Relaxed surfaces of InSnGa2O6 (Pnnm)

Miller indices refer to the conventional cell with roughly a = 5.7 Å, b = 12.1 Å, c = 3.3 Å. A slab's termination, or an adsorbate's site, needn't be the most stable one. Unless it was free, the lattice is the bulk crystal's, which may come from another functional.

A (101) slab (16 Ga, 8 In, 48 O and 8 Sn atoms), relaxed in r2SCAN with the first 28 atoms held:
80
Lattice="6.6799 0 0 0 12.2684 0 0 0 25.0165" pbc="T T F"
In 3.303 0 11.057
Sn 6.643 0 11.057
O 3.304 3.049 11.057
O 6.644 3.085 11.057
Sn 3.303 6.134 11.057
In 6.643 6.134 11.057
O 3.303 9.219 11.057
O 6.643 9.183 11.057
O 1.622 1.065 12.021
O 4.995 1.072 12.041
Ga 1.632 3.051 12.027
Ga 4.972 3.083 12.027
O 1.655 5.062 12.041
O 4.962 5.069 12.021
O 3.263 7.206 12.976
O 6.637 7.2 12.995
Ga 3.287 9.217 12.99
Ga 6.627 9.185 12.99
O 3.297 11.203 12.995
O 6.603 11.197 12.976
In 1.615 0 13.96
Sn 4.955 0 13.96
O 1.615 3.049 13.96
O 4.955 3.085 13.96
Sn 1.615 6.134 13.96
In 4.955 6.134 13.96
O 1.615 9.219 13.96
O 4.955 9.183 13.96
O 3.269 7.406 7.192
O 6.635 7.387 7.23
O 3.295 11.015 7.23
O 6.609 10.996 7.192
Ga 3.28 9.207 7.527
Ga 6.62 9.195 7.527
Sn 1.622 0.375 7.635
Sn 4.962 5.76 7.635
In 1.638 6.541 8.249
In 4.978 11.861 8.249
O 1.649 2.908 8.436
O 4.989 3.226 8.436
O 1.611 9.107 8.452
O 4.951 9.295 8.452
O 3.388 0.887 9.077
Ga 3.335 2.925 9.129
Ga 6.675 3.209 9.129
O 0.049 5.247 9.077
O 6.578 0.855 9.19
O 3.238 5.279 9.19
Ga 4.97 9.106 10.27
Ga 1.63 9.297 10.27
O 1.694 7.242 10.362
O 4.91 7.205 10.4
O 1.57 11.197 10.4
O 5.034 11.161 10.362
O 3.348 1.071 14.616
O 0.008 5.063 14.616
O 6.564 1.108 14.654
Ga 3.288 2.972 14.747
Ga 6.628 3.163 14.747
O 3.224 5.027 14.654
O 1.681 6.989 15.826
O 5.02 11.414 15.826
O 4.87 7.021 15.939
Ga 4.924 9.059 15.887
Ga 1.584 9.343 15.887
O 1.53 11.381 15.939
O 6.647 2.973 16.564
O 3.307 3.161 16.564
O 6.609 9.043 16.58
O 3.269 9.36 16.58
In 6.62 0.407 16.767
In 3.28 5.727 16.767
Sn 6.637 6.509 17.382
Sn 3.297 11.894 17.382
Ga 1.638 3.061 17.489
Ga 4.978 3.073 17.489
O 1.623 1.253 17.787
O 4.989 1.272 17.825
O 1.649 4.862 17.825
O 4.963 4.881 17.787

A (301) slab (28 Ga, 14 In, 84 O and 14 Sn atoms), relaxed in r2SCAN with the first 60 atoms held:
140
Lattice="11.612 0 0 0 12.2684 0 0 0 24.4154" pbc="T T F"
Sn 5.764 0 10.538
In 11.57 0 10.538
O 9.631 1.065 10.532
O 11.57 3.049 10.538
Ga 3.831 3.083 10.542
O 5.764 3.085 10.538
Ga 9.637 3.051 10.542
O 3.825 5.069 10.532
In 5.764 6.134 10.538
Sn 11.57 6.134 10.538
O 1.877 7.206 10.51
O 7.702 7.2 10.543
Ga 1.891 9.217 10.533
O 5.764 9.183 10.537
Ga 7.697 9.185 10.533
O 11.57 9.219 10.537
O 1.896 11.203 10.543
O 7.683 11.197 10.51
O 3.845 1.072 10.566
O 9.651 5.062 10.566
Sn 2.85 0 12.208
In 8.656 0 12.208
O 0.931 1.072 12.236
O 6.718 1.065 12.202
O 8.657 3.049 12.208
Ga 0.918 3.083 12.212
O 2.851 3.085 12.208
Ga 6.724 3.051 12.212
O 0.912 5.069 12.202
O 6.737 5.062 12.236
In 2.85 6.134 12.208
Sn 8.656 6.134 12.208
O 4.789 7.2 12.213
O 10.576 7.206 12.18
O 2.85 9.183 12.207
Ga 4.783 9.185 12.203
O 8.656 9.219 12.207
Ga 10.589 9.217 12.203
O 4.77 11.197 12.18
O 10.595 11.203 12.213
O 7.662 7.206 13.85
O 1.856 11.197 13.85
In 5.743 0 13.878
Sn 11.549 0 13.878
O 3.804 1.065 13.872
O 9.63 1.072 13.906
O 5.743 3.049 13.878
Ga 3.81 3.051 13.882
Ga 9.616 3.083 13.882
O 11.549 3.085 13.878
O 3.823 5.062 13.906
O 9.61 5.069 13.872
Sn 5.743 6.134 13.878
In 11.549 6.134 13.878
O 1.875 7.2 13.883
Ga 1.87 9.185 13.873
O 5.743 9.219 13.877
Ga 7.676 9.217 13.873
O 11.549 9.183 13.877
O 7.681 11.203 13.883
In 5.861 0.694 6.943
In 0.055 5.441 6.943
Sn 5.747 6.833 6.951
Sn 11.553 11.569 6.951
O 3.707 1.26 7.155
O 9.513 4.874 7.155
O 7.789 7.497 7.171
O 1.983 10.906 7.171
O 9.289 1.299 7.3
O 3.483 4.835 7.3
O 1.987 7.285 7.334
O 7.794 11.118 7.334
O 5.743 2.916 7.449
O 11.549 3.218 7.449
O 5.721 9.033 7.416
O 11.527 9.369 7.416
Ga 3.878 3.079 7.493
Ga 9.684 3.055 7.493
Ga 1.766 9.076 7.485
Ga 7.572 9.326 7.485
In 8.677 6.175 8.602
In 2.871 12.227 8.602
Sn 8.656 0.05 8.735
Sn 2.85 6.084 8.735
O 0.937 0.885 8.854
Ga 0.924 2.792 8.902
Ga 6.73 3.343 8.902
O 6.743 5.249 8.854
O 4.646 7.145 8.926
Ga 10.557 9.089 8.932
Ga 4.751 9.314 8.932
O 10.452 11.257 8.926
O 2.902 9.236 9.022
O 8.708 9.166 9.022
O 6.807 0.994 9.072
O 2.76 2.962 9.073
O 8.567 3.172 9.073
O 1.001 5.14 9.072
O 10.57 7.141 9.062
O 4.764 11.262 9.062
O 4.7 7.128 15.343
O 8.746 9.097 15.342
O 2.94 9.306 15.342
O 10.506 11.275 15.343
O 0.936 1.007 15.354
O 2.798 3.032 15.393
O 8.604 3.102 15.393
O 6.742 5.128 15.354
O 6.861 1.011 15.49
Ga 0.949 2.955 15.483
Ga 6.755 3.18 15.483
O 1.055 5.123 15.49
Ga 10.583 8.926 15.513
Ga 4.777 9.477 15.513
O 10.569 7.019 15.561
O 4.763 11.383 15.561
Sn 2.85 6.184 15.68
Sn 8.656 12.218 15.68
In 2.83 0.041 15.813
In 8.636 6.093 15.813
Ga 9.741 2.942 16.93
Ga 3.935 3.192 16.93
Ga 1.822 9.189 16.923
Ga 7.628 9.214 16.923
O 5.786 2.899 17
O 11.592 3.235 17
O 5.763 9.05 16.966
O 11.57 9.352 16.966
O 9.519 1.151 17.081
O 3.713 4.984 17.081
O 2.218 7.433 17.115
O 8.024 10.969 17.115
O 3.718 1.362 17.245
O 9.524 4.772 17.245
O 7.799 7.395 17.26
O 1.993 11.008 17.26
Sn 5.76 0.699 17.464
Sn 11.566 5.435 17.464
In 5.646 6.828 17.472
In 11.452 11.575 17.472

A (010) slab (4 Ga, 2 In, 12 O and 2 Sn atoms), relaxed in r2SCAN with the first 8 atoms held:
20
Lattice="3.3582 0 0 0 5.7743 0 0 0 24.6313" pbc="T T F"
O 0 0 11.291
Ga 0 1.93 11.325
O 1.679 2.888 11.327
Ga 1.679 4.817 11.293
O 0 1.918 13.31
O 1.679 4.844 13.304
Sn 0 0 14.376
In 1.679 2.887 14.376
O 1.679 1.068 7.407
O 0 3.784 7.371
In 0 0.019 8.206
Sn 1.679 2.91 8.267
O 1.679 4.75 9.338
O 0 2.026 9.382
O 1.679 1.054 15.566
O 0 3.706 15.56
Ga 1.679 0.969 17.455
Ga 0 3.824 17.451
O 0 5.756 17.803
O 1.679 2.897 17.879

A (100) slab (8 Ga, 4 In, 24 O and 4 Sn atoms), relaxed in r2SCAN with the first 14 atoms held:
40
Lattice="3.3582 0 0 0 12.2684 0 0 0 24.9393" pbc="T T F"
In 0 0 11.026
O 0 3.049 11.026
Sn 0 6.134 11.026
O 0 9.219 11.026
O 1.679 1.065 11.995
Ga 1.679 3.051 11.983
O 1.679 5.062 11.956
O 0 7.2 12.944
Ga 0 9.185 12.956
O 0 11.197 12.983
Sn 1.679 0 13.913
O 1.679 3.085 13.913
In 1.679 6.134 13.913
O 1.679 9.183 13.914
O 0 7.13 7.006
O 0 10.699 7.336
Ga 0 8.928 7.478
Sn 1.679 12.199 7.794
In 1.679 6.303 8.134
O 1.679 8.698 8.41
O 1.679 3.381 8.484
O 0 0.98 9.138
Ga 0 2.878 9.066
O 0 5.443 9.153
O 1.679 11.188 10.053
Ga 1.679 9.293 10.184
O 1.679 7.207 10.468
O 0 1.073 14.471
Ga 0 3.159 14.755
O 0 5.054 14.886
O 1.679 7.114 15.801
O 1.679 11.578 15.786
Ga 1.679 9.012 15.873
O 0 2.564 16.529
O 0 9.515 16.456
In 0 0.169 16.805
Sn 0 6.065 17.145
Ga 1.679 2.794 17.461
O 1.679 4.565 17.603
O 1.679 0.996 17.933
